Relaxed structures from a DFT study of Al on Hf's site in a stack of monoclinic HfO2(010) between TiN(001) electrodes

They can include metastable forms and reference structures, such as a clean host or a free molecule. Learned potentials proposed many of the starting structures, and made any amorphous part.

A periodic cell (AlHf55N60O112Ti60), relaxed in HSE06:
288
Lattice="10.59 0 0 3.6134 10.0883 0 0.1023 0.1834 29.9502" pbc="T T T"
N 10.01 4.443 0.04
Ti 3.86 5.796 0.038
Ti 10.333 6.535 0.028
Ti 8.605 9.053 0.048
N 9.361 0.199 0.106
Ti 7.322 0.623 0.088
N 5.25 1.047 0.102
Ti 3.25 1.325 0.066
Ti 9.629 2.324 0.124
Ti 5.67 3.142 0.107
Ti 12.011 4.096 0.12
Ti 7.982 4.862 0.077
N 5.904 5.268 0.076
N 12.363 6.117 0.068
Ti 6.225 7.365 0.081
N 10.659 8.619 0.121
N 6.528 9.444 0.058
Ti 4.416 9.776 0.112
Ti 12.641 8.203 0.225
N 3.209 1.46 2.107
Ti 1.159 1.883 2.129
N 9.688 2.324 2.145
N 5.58 3.154 2.132
Ti 3.521 3.594 2.097
N 1.466 3.984 2.139
Ti 10.015 4.438 2.143
N 7.948 4.842 2.131
Ti 5.895 5.265 2.148
N 3.839 5.672 2.128
N 6.214 7.344 2.144
Ti 4.174 7.751 2.112
N 4.451 9.867 2.144
Ti 9.363 0.234 2.189
N 7.317 0.632 2.16
Ti 5.253 1.029 2.192
Ti 7.635 2.746 2.155
Ti 12.358 6.069 2.178
N 10.313 6.518 2.154
Ti 8.257 6.946 2.158
N 12.676 8.195 2.173
Ti 10.586 8.606 2.212
N 8.562 9.034 2.154
Ti 6.533 9.432 2.166
N 9.363 0.201 4.25
Ti 3.194 1.469 4.238
N 1.147 1.878 4.214
Ti 9.678 2.304 4.226
N 7.625 2.728 4.25
Ti 5.576 3.168 4.203
N 3.517 3.559 4.224
Ti 1.454 3.995 4.209
N 5.882 5.24 4.239
N 4.138 7.759 4.245
Ti 4.431 9.844 4.239
Ti 7.33 0.637 4.286
N 5.256 1.043 4.259
N 9.992 4.407 4.26
Ti 7.94 4.822 4.269
Ti 3.834 5.662 4.277
N 12.361 6.083 4.269
Ti 10.3 6.5 4.324
N 8.249 6.927 4.263
Ti 6.179 7.331 4.274
Ti 12.678 8.184 4.277
N 10.612 8.615 4.285
Ti 8.563 9.009 4.278
N 6.502 9.445 4.254
Ti 9.368 0.19 6.325
Ti 5.245 1.056 6.316
N 3.194 1.451 6.337
Ti 1.16 1.891 6.278
N 9.669 2.293 6.321
Ti 7.592 2.723 6.33
Ti 3.512 3.533 6.331
N 1.454 3.966 6.346
Ti 5.87 5.226 6.349
N 3.814 5.645 6.346
N 4.444 9.854 6.328
N 7.308 0.619 6.388
N 5.556 3.138 6.379
Ti 9.987 4.397 6.382
N 7.921 4.815 6.356
Ti 12.336 6.064 6.377
N 10.292 6.5 6.365
Ti 8.248 6.914 6.381
N 6.181 7.325 6.354
Ti 4.131 7.738 6.354
N 12.662 8.179 6.357
Ti 10.578 8.605 6.39
N 8.551 9.028 6.372
Ti 6.512 9.431 6.364
Ti 7.297 0.718 8.45
N 5.252 1.033 8.443
Ti 3.187 1.5 8.391
N 1.148 1.869 8.356
Ti 9.708 2.181 8.357
N 7.598 2.715 8.425
N 3.475 3.52 8.45
Ti 1.465 3.856 8.402
Ti 7.824 4.74 8.396
Ti 3.857 5.568 8.368
Ti 10.247 6.508 8.372
Ti 6.132 7.292 8.388
N 4.117 7.732 8.428
Ti 12.739 8.263 8.385
Ti 8.54 9.086 8.397
Ti 4.415 9.89 8.371
N 9.367 0.181 8.47
N 9.964 4.362 8.52
N 5.849 5.228 8.533
N 12.352 6.085 8.523
N 6.486 9.421 8.543
Ti 5.531 3.119 8.578
N 8.244 6.914 8.554
N 10.571 8.608 8.601
O 9.773 2.176 10.404
O 4.415 9.873 10.438
O 7.583 0.552 10.52
O 3.123 1.359 10.521
O 11.937 4.114 10.52
O 7.924 4.901 10.494
O 10.307 6.393 10.514
O 12.523 8.228 10.533
O 8.472 8.914 10.534
O 5.366 3.38 10.595
O 3.699 5.311 10.574
O 6.279 7.277 10.579
Hf 9.87 4.094 10.684
Hf 12.478 6.147 10.668
Hf 6.342 9.488 10.715
Hf 10.553 8.857 10.904
Hf 8.273 6.859 11.051
Hf 9.585 0.29 11.209
Hf 5.618 5.335 11.323
Hf 3.521 3.026 11.477
O 9.55 7.698 12.516
O 4.406 6.592 12.64
O 7.242 5.95 12.668
O 9.704 4.32 12.777
O 12.292 6.311 12.784
O 6.415 9.216 12.808
O 11.592 9.325 12.769
O 9.616 1.593 12.877
O 4.79 4.189 12.924
O 3.562 9.302 12.881
O 4.201 1.778 13.016
O 2.119 3.56 12.991
Hf 11.038 7.488 13.848
Hf 4.844 8.142 13.791
Hf 10.905 2.998 13.885
Hf 3.178 5.305 13.954
Al 5.229 2.897 14.182
Hf 8.243 5.133 14.204
Hf 9.251 0.14 14.274
Hf 3.874 0.196 14.317
O 9.864 6.223 14.908
O 5.578 1.306 14.951
O 10.915 1.267 14.989
O 6.733 3.849 14.95
O 4.534 6.382 15.096
O 9.472 3.756 15.349
O 6.063 8.914 15.347
O 11.408 8.872 15.33
O 4.155 3.819 15.355
O 1.482 3.881 15.417
O 12.463 6.448 15.382
O 3.456 8.882 15.415
O 8.648 8.981 15.393
O 8.205 1.236 15.67
O 2.911 1.28 15.687
O 7.332 6.266 15.652
Hf 6.491 0.147 16.344
Hf 5.618 5.24 16.34
Hf 10.891 5.202 16.406
Hf 1.229 0.168 16.458
Hf 8.23 2.878 16.846
Hf 2.899 3 16.847
Hf 7.43 7.989 16.812
Hf 12.729 7.978 16.845
O 6.513 1.859 17.51
O 5.72 6.915 17.535
O 11.015 6.918 17.512
O 1.237 1.89 17.566
O 4.362 4.326 17.87
O 7.011 4.303 17.866
O 9.652 4.302 17.868
O 3.55 9.36 17.915
O 6.211 9.365 17.948
O 8.861 9.354 17.902
O 1.698 4.368 17.976
O 11.506 9.344 17.95
O 3.857 1.889 18.314
O 9.148 1.869 18.311
O 3.056 6.879 18.267
O 8.36 6.895 18.275
Hf 5.578 2.93 18.97
Hf 10.872 2.946 19.012
Hf 4.765 7.953 18.992
Hf 10.049 7.964 18.986
Hf 9.123 0.138 19.443
Hf 3.852 0.155 19.422
Hf 8.279 5.169 19.408
Hf 3.006 5.186 19.451
O 5.562 1.216 20.126
O 10.831 1.209 20.101
O 4.71 6.24 20.115
O 10 6.228 20.106
O 6.862 3.795 20.434
O 1.569 3.796 20.476
O 9.491 3.785 20.541
O 3.354 8.843 20.543
O 11.298 8.847 20.483
O 6.007 8.856 20.451
O 4.216 3.805 20.575
O 8.666 8.849 20.56
O 2.912 1.186 20.911
O 7.327 6.24 20.857
O 12.655 6.252 20.909
O 8.194 1.185 20.951
Hf 1.161 0.182 21.575
Hf 6.462 0.154 21.611
Hf 5.651 5.164 21.591
Hf 10.926 5.176 21.576
Hf 2.929 2.879 22.048
Hf 7.349 7.94 21.982
Hf 12.662 7.973 22.017
Hf 8.261 2.882 22.1
O 1.196 1.886 22.7
O 5.626 6.899 22.707
O 10.971 6.862 22.748
O 6.503 1.82 22.83
O 9.644 4.349 23.025
O 3.477 9.412 23.041
O 1.776 4.281 23.112
O 4.353 4.292 23.121
O 6.975 4.264 23.096
O 11.434 9.325 23.119
O 6.152 9.351 23.072
O 8.76 9.358 23.104
O 8.289 6.869 23.421
O 3.769 1.845 23.612
O 9.292 1.849 23.555
O 2.993 6.969 23.56
Hf 4.725 8.119 24.145
Hf 10.904 3.06 24.22
Hf 9.957 7.914 24.173
Hf 5.485 2.901 24.277
Hf 3.029 5.233 24.559
Hf 8.178 5.169 24.607
Hf 7.367 10.08 24.628
Hf 12.621 10.13 24.659
O 5.21 1.247 25.543
O 11.892 4.829 25.492
O 4.701 6.582 25.545
O 9.382 3.799 25.635
O 6.806 3.906 25.616
O 9.618 6.362 25.599
O 8.569 8.725 25.611
O 11.155 8.896 25.573
O 5.873 9.065 25.617
O 0.903 1.885 25.685
O 3.311 8.888 25.673
O 7.98 1.342 25.808
O 4.161 3.989 25.753
Hf 9.995 10.136 26.653
Hf 6.001 5.412 26.915
Hf 10.525 4.857 27.047
Hf 8.463 7.253 27.249
Hf 4.571 8.141 27.198
Hf 7.887 2.858 27.254
Hf 1.122 1.819 27.683
Hf 3.687 3.738 27.817
O 8.079 5.051 27.76
O 6.405 7.34 27.775
O 3.147 1.81 27.861
O 9.841 2.798 27.92
O 5.802 3.512 27.923
O 1.606 4.018 27.926
O 4.103 5.907 27.884
O 10.335 6.623 27.974
O 8.891 9.129 28.017
O 4.464 9.967 27.974
O 7.293 1.074 28.097
N 4.227 7.966 29.816
N 1.236 2.031 29.934
N 7.758 2.947 29.937
N 3.64 3.766 29.927
N 8.371 7.122 29.928

A periodic cell (Hf56N60O112Ti60), relaxed in HSE06:
288
Lattice="10.59 0 0 3.6134 10.0883 0 0.1023 0.1834 29.9502" pbc="T T T"
N 10.028 4.452 0.024
Ti 3.875 5.8 0.038
Ti 10.355 6.545 0.026
N 9.378 0.208 0.102
Ti 7.336 0.629 0.087
N 5.269 1.054 0.098
Ti 3.266 1.332 0.068
Ti 9.647 2.326 0.122
Ti 5.689 3.148 0.106
Ti 12.026 4.106 0.114
Ti 8.001 4.872 0.077
N 5.922 5.274 0.067
N 12.38 6.124 0.059
Ti 6.238 7.374 0.075
N 10.676 8.628 0.114
Ti 8.623 9.06 0.053
N 6.544 9.45 0.053
Ti 4.437 9.783 0.105
Ti 12.658 8.213 0.217
N 3.23 1.469 2.104
Ti 1.181 1.891 2.123
N 9.708 2.333 2.14
Ti 7.654 2.757 2.148
N 5.599 3.163 2.132
Ti 3.541 3.602 2.088
N 1.486 3.993 2.135
Ti 10.036 4.446 2.13
N 7.968 4.85 2.128
Ti 5.916 5.271 2.141
N 3.859 5.68 2.124
N 10.334 6.527 2.147
N 6.235 7.352 2.138
Ti 4.192 7.76 2.092
N 4.472 9.876 2.138
Ti 9.385 0.244 2.182
N 7.339 0.641 2.159
Ti 5.272 1.041 2.187
Ti 12.38 6.077 2.169
Ti 8.276 6.952 2.152
N 12.697 8.205 2.165
Ti 10.608 8.614 2.204
N 8.582 9.043 2.151
Ti 6.553 9.442 2.159
N 9.387 0.213 4.243
Ti 3.218 1.481 4.225
N 1.171 1.888 4.207
Ti 9.702 2.317 4.217
N 7.649 2.739 4.246
Ti 5.599 3.179 4.202
N 3.542 3.568 4.222
Ti 1.478 4.005 4.21
N 5.907 5.25 4.237
N 4.163 7.769 4.234
N 6.527 9.456 4.245
Ti 4.456 9.854 4.234
Ti 7.354 0.65 4.289
N 5.281 1.054 4.253
N 10.015 4.418 4.252
Ti 7.966 4.831 4.263
Ti 3.858 5.671 4.269
N 12.385 6.095 4.26
Ti 10.323 6.509 4.315
N 8.272 6.938 4.255
Ti 6.204 7.34 4.269
Ti 12.702 8.196 4.268
N 10.635 8.627 4.279
Ti 8.588 9.02 4.269
Ti 9.393 0.204 6.325
Ti 5.275 1.067 6.311
N 3.22 1.464 6.324
Ti 1.186 1.904 6.267
N 9.698 2.306 6.315
Ti 7.62 2.736 6.33
Ti 3.536 3.549 6.337
N 1.483 3.978 6.325
N 3.841 5.659 6.33
N 6.209 7.338 6.338
Ti 4.158 7.745 6.346
N 12.69 8.195 6.342
N 4.471 9.866 6.317
N 7.335 0.633 6.38
N 5.583 3.151 6.383
Ti 10.023 4.41 6.384
N 7.949 4.828 6.351
Ti 5.892 5.241 6.353
Ti 12.366 6.082 6.37
N 10.321 6.513 6.353
Ti 8.278 6.926 6.37
Ti 10.605 8.618 6.388
N 8.58 9.04 6.361
Ti 6.543 9.442 6.357
N 1.174 1.883 8.337
Ti 7.326 0.739 8.431
N 5.279 1.048 8.444
Ti 3.218 1.496 8.377
Ti 9.737 2.192 8.351
N 7.631 2.728 8.434
Ti 1.496 3.868 8.365
Ti 7.859 4.741 8.392
Ti 3.885 5.602 8.35
Ti 10.278 6.527 8.357
Ti 6.171 7.316 8.368
N 4.147 7.748 8.422
Ti 12.774 8.288 8.364
Ti 8.568 9.111 8.384
Ti 4.447 9.901 8.357
N 9.395 0.2 8.48
N 3.502 3.528 8.482
N 10.007 4.373 8.518
N 12.377 6.112 8.514
N 8.29 6.926 8.544
N 6.516 9.437 8.531
Ti 5.557 3.122 8.574
N 5.88 5.242 8.566
N 10.605 8.626 8.612
O 9.837 2.191 10.428
O 4.446 9.879 10.44
O 7.607 0.58 10.544
O 3.114 1.391 10.469
O 12.027 4.12 10.532
O 7.996 4.9 10.469
O 3.692 5.345 10.479
O 10.363 6.398 10.519
O 6.377 7.31 10.495
O 8.505 8.938 10.544
Hf 12.507 6.224 10.626
O 12.558 8.275 10.553
O 5.343 3.388 10.661
Hf 9.925 4.114 10.652
Hf 6.379 9.513 10.7
Hf 10.56 8.892 10.873
Hf 8.31 6.853 11.017
Hf 9.619 0.296 11.185
Hf 5.606 5.431 11.199
Hf 3.352 3.173 11.268
O 4.647 6.807 12.349
O 9.539 7.654 12.531
O 7.254 5.892 12.628
O 4.455 4.338 12.809
O 9.703 4.339 12.781
O 12.343 6.287 12.816
O 6.413 9.178 12.796
O 11.559 9.296 12.8
O 9.534 1.597 12.899
O 4.079 1.694 12.919
O 3.538 9.339 12.89
O 1.988 3.445 12.97
Hf 4.81 8.092 13.726
Hf 11.04 7.494 13.828
Hf 5.335 2.881 13.946
Hf 10.815 2.942 13.864
Hf 2.882 5.102 14.109
Hf 8.305 5.211 14.176
Hf 3.819 0.115 14.289
Hf 9.216 0.11 14.283
O 5.624 1.126 14.824
O 4.463 6.248 14.945
O 9.869 6.261 14.948
O 10.88 1.246 15.009
O 6.873 3.878 14.956
O 6.019 8.889 15.332
O 11.374 8.855 15.347
O 4.195 3.703 15.357
O 9.513 3.776 15.371
O 1.548 3.943 15.362
O 12.421 6.443 15.437
O 3.405 8.851 15.436
O 8.602 8.936 15.425
O 7.286 6.295 15.636
O 2.912 1.245 15.685
O 8.176 1.233 15.674
Hf 5.594 5.289 16.322
Hf 1.195 0.131 16.447
Hf 10.88 5.206 16.442
Hf 10.085 10.182 16.378
Hf 8.212 2.886 16.832
Hf 7.395 7.99 16.824
Hf 2.887 2.933 16.884
Hf 12.695 7.987 16.872
O 6.445 1.877 17.438
O 1.205 1.882 17.548
O 5.632 6.928 17.487
O 10.97 6.917 17.539
O 4.331 4.317 17.843
O 6.984 4.305 17.852
O 9.627 4.304 17.882
O 8.832 9.348 17.92
O 3.516 9.359 17.924
O 1.675 4.346 17.961
O 6.178 9.357 17.957
O 11.468 9.354 17.957
O 3.828 1.877 18.336
O 9.101 1.871 18.317
O 3.016 6.877 18.282
O 8.302 6.895 18.296
Hf 5.562 2.932 18.964
Hf 10.841 2.938 19.022
Hf 4.727 7.959 19.015
Hf 10.01 7.956 19.019
Hf 3.831 0.136 19.444
Hf 8.252 5.158 19.419
Hf 9.096 0.141 19.457
Hf 2.985 5.178 19.453
O 5.56 1.206 20.108
O 10.815 1.199 20.095
O 4.698 6.228 20.1
O 9.971 6.22 20.116
O 6.841 3.793 20.42
O 1.55 3.792 20.464
O 9.474 3.773 20.544
O 3.336 8.837 20.544
O 11.278 8.845 20.485
O 5.986 8.851 20.456
O 4.201 3.798 20.564
O 8.643 8.844 20.571
O 2.903 1.18 20.92
O 7.31 6.234 20.869
O 12.645 6.246 20.911
O 8.184 1.183 20.963
Hf 1.147 0.182 21.593
Hf 6.447 0.157 21.625
Hf 5.637 5.161 21.599
Hf 10.914 5.17 21.586
Hf 7.33 7.932 22.003
Hf 12.648 7.966 22.032
Hf 2.919 2.877 22.056
Hf 8.253 2.878 22.121
O 1.182 1.891 22.694
O 5.604 6.899 22.706
O 10.955 6.863 22.744
O 6.488 1.824 22.829
O 9.633 4.35 23.024
O 3.464 9.41 23.044
O 1.766 4.284 23.107
O 4.339 4.294 23.116
O 6.964 4.268 23.095
O 11.422 9.327 23.12
O 6.137 9.352 23.075
O 8.746 9.358 23.106
O 8.276 6.869 23.428
O 3.756 1.847 23.614
O 9.284 1.85 23.559
O 2.975 6.971 23.571
Hf 10.899 3.069 24.238
Hf 9.946 7.916 24.182
Hf 4.713 8.123 24.17
Hf 5.471 2.909 24.292
Hf 3.021 5.232 24.57
Hf 8.172 5.171 24.62
Hf 7.355 10.082 24.64
Hf 12.617 10.129 24.671
O 5.205 1.25 25.542
O 11.88 4.817 25.486
O 4.693 6.577 25.548
O 9.382 3.801 25.635
O 6.805 3.905 25.617
O 9.615 6.365 25.597
O 8.565 8.729 25.61
O 11.15 8.898 25.573
O 5.871 9.069 25.617
O 0.903 1.876 25.677
O 4.156 3.981 25.743
O 3.307 8.887 25.683
O 7.98 1.345 25.808
Hf 9.994 10.143 26.655
Hf 6.011 5.417 26.924
Hf 10.52 4.855 27.068
Hf 4.557 8.125 27.241
Hf 7.892 2.86 27.265
Hf 8.471 7.261 27.26
Hf 1.137 1.82 27.683
O 3.16 1.813 27.847
Hf 3.696 3.738 27.826
O 8.096 5.055 27.753
O 6.41 7.346 27.77
O 9.853 2.802 27.913
O 5.814 3.515 27.917
O 1.618 4.024 27.917
O 4.111 5.909 27.877
O 10.349 6.633 27.965
O 8.898 9.136 28.013
O 4.48 9.972 27.967
O 7.303 1.074 28.094
N 4.244 7.973 29.785
N 1.253 2.039 29.925
N 7.775 2.954 29.926
N 3.655 3.771 29.925
N 8.388 7.131 29.918
